Relaxed crystal structures

Ca2Zr5N8 (C2/m), relaxed in r2SCAN:
{"group": "C2/m", "cell": {"a": 11.346, "b": 6.509, "c": 6.586, "beta": 124.23}, "sites": [["Ca", "4e", 0.25, 0.25, 0], ["Zr", "2b", 0, 0.5, 0], ["Zr", "2c", 0, 0, 0.5], ["Zr", "2d", 0, 0.5, 0.5], ["Zr", "4f", 0.25, 0.25, 0.5], ["N", "8j", 0.0099, 0.261, 0.272], ["N", "4i", 0.2694, 0, 0.2974], ["N", "4i", 0.2499, 0, 0.7341]]}

Ca3Zr2Ta2N8 (C2/m), relaxed in r2SCAN:
{"group": "C2/m", "cell": {"a": 11.166, "b": 6.478, "c": 5.891, "beta": 107.49}, "sites": [["Ca", "4e", 0.25, 0.25, 0], ["Ca", "2b", 0, 0.5, 0], ["Zr", "4h", 0, 0.2418, 0.5], ["Ta", "4i", 0.7425, 0, 0.4909], ["N", "8j", 0.1395, 0.2694, 0.3007], ["N", "4i", 0.8762, 0, 0.3105], ["N", "4i", 0.3746, 0, 0.2806]]}

Ca3Ti2Ta2N8 (C2/m), relaxed in r2SCAN:
{"group": "C2/m", "cell": {"a": 10.708, "b": 6.295, "c": 5.857, "beta": 107.55}, "sites": [["Ca", "4e", 0.25, 0.25, 0], ["Ca", "2b", 0, 0.5, 0], ["Ti", "4h", 0, 0.2274, 0.5], ["Ta", "4i", 0.7434, 0, 0.5109], ["N", "8j", 0.1345, 0.2616, 0.3042], ["N", "4i", 0.8869, 0, 0.3134], ["N", "4i", 0.3741, 0, 0.2792]]}

Ca3Zr2Ta2N8 (C2), relaxed in r2SCAN:
{"group": "C2", "cell": {"a": 11.199, "b": 6.445, "c": 5.908, "beta": 108.11}, "sites": [["Ca", "2a", 0, 0, 0], ["Ca", "4c", 0.2466, 0.7352, 0.0011], ["Zr", "2b", 0, 0.2451, 0.5], ["Zr", "2b", 0, 0.7375, 0.5], ["Ta", "4c", 0.2455, 0.4683, 0.4914], ["N", "4c", 0.1227, 0.9893, 0.7192], ["N", "4c", 0.1262, 0.4887, 0.6899], ["N", "4c", 0.1385, 0.7627, 0.2999], ["N", "4c", 0.1394, 0.2422, 0.2976]]}

Ca3Zr2Nb2N8 (C2), relaxed in r2SCAN:
{"group": "C2", "cell": {"a": 11.235, "b": 6.465, "c": 5.913, "beta": 108.32}, "sites": [["Ca", "2a", 0, 0, 0], ["Ca", "4c", 0.246, 0.7333, 0.0024], ["Zr", "2b", 0, 0.2432, 0.5], ["Zr", "2b", 0, 0.7403, 0.5], ["Nb", "4c", 0.2424, 0.4616, 0.4893], ["N", "4c", 0.1204, 0.9879, 0.7204], ["N", "4c", 0.1269, 0.487, 0.6899], ["N", "4c", 0.1382, 0.7636, 0.3004], ["N", "4c", 0.1366, 0.2469, 0.2929]]}

Ca3Zr2Nb2N8 (C2), relaxed in LDA:
{"group": "C2", "cell": {"a": 11.063, "b": 6.355, "c": 5.812, "beta": 108.29}, "sites": [["Ca", "2a", 0, 0, 0], ["Ca", "4c", 0.2471, 0.7378, 0.0018], ["Zr", "2b", 0, 0.2457, 0.5], ["Zr", "2b", 0, 0.7409, 0.5], ["Nb", "4c", 0.2439, 0.4712, 0.4901], ["N", "4c", 0.1214, 0.9912, 0.7215], ["N", "4c", 0.1266, 0.4905, 0.6934], ["N", "4c", 0.138, 0.7635, 0.2983], ["N", "4c", 0.1376, 0.2458, 0.2936]]}
